Relaxed point defects in CsTeNbO6 (Imma)

Each is one defect in a periodic cell, named by the atoms that it adds and removes. Nearby atoms may have rearranged, and its site needn't be the most stable one. Unless it was free, the lattice is the bulk crystal's, which may come from another functional.

One O vacancy (Cs8Nb8O47Te8), relaxed in HSE06:
71
Lattice="-7.3434 7.2223 0 0 14.4446 0 -7.3434 7.2223 -10.3216" pbc="T T T"
Te -7.306 7.275 -10.262
Te -7.352 14.438 -10.309
Te -7.39 18.049 -10.306
O -7.324 12.628 -9.604
O -7.409 19.792 -9.576
O -9.009 22.136 -9.177
Cs -10.956 12.562 -9.063
O -8.732 14.808 -9.051
O -13.35 17.556 -9.105
O -8.803 17.557 -9.103
Cs -11.006 19.868 -9.062
O -8.69 10.452 -9.033
O -13.38 22.061 -9.008
O -13.413 24.833 -9.012
O -11.179 16.066 -8.455
O -11.088 23.546 -8.391
Nb -9.17 23.401 -7.807
Nb -9.147 16.211 -7.729
Nb -12.813 23.48 -7.746
Nb -5.432 9.202 -7.621
O -7.307 8.734 -7.376
O -7.439 16.239 -7.07
O -9.799 17.632 -6.491
O -5.106 7.679 -6.388
O -9.669 10.405 -6.442
O -5.109 10.516 -6.358
Cs -7.415 12.75 -6.406
O -9.74 14.85 -6.439
O -5.038 14.856 -6.402
O -5.062 17.624 -6.385
Cs -7.341 19.823 -6.358
O -9.684 22.073 -6.435
O -11.045 12.642 -5.893
O -11.012 19.866 -5.846
Te -3.722 7.215 -5.157
Te -11.001 10.834 -5.169
Te -3.64 10.865 -5.095
Te -3.67 14.457 -5.146
O -3.714 9.043 -4.466
O -3.637 16.252 -4.438
O -5.038 6.809 -3.891
Cs -7.306 9.019 -3.885
O -9.615 11.28 -3.941
O -4.997 11.252 -3.854
O -9.669 14.061 -3.924
O -5.005 14.051 -3.872
O -9.588 18.449 -3.914
O -4.972 18.462 -3.881
O -9.635 21.246 -3.911
Cs -7.255 16.278 -3.834
O -7.305 19.829 -3.253
O -7.308 12.669 -3.238
Nb -9.053 12.668 -2.663
Nb -9.01 19.899 -2.608
Nb -5.376 5.408 -2.467
Nb -5.373 12.668 -2.487
O -3.628 5.417 -1.915
O -3.632 12.663 -1.916
O -1.384 4.105 -1.255
O -5.928 6.825 -1.313
O -1.329 6.843 -1.283
Cs -3.609 9.048 -1.307
O -1.359 11.224 -1.294
O -1.241 14.018 -1.273
Cs -3.586 16.246 -1.272
O -5.98 11.29 -1.238
O -5.96 14.054 -1.222
O -5.988 18.456 -1.219
O -7.445 9.112 -0.813
O -7.346 16.244 -0.686
Te -0.033 3.614 -0.029
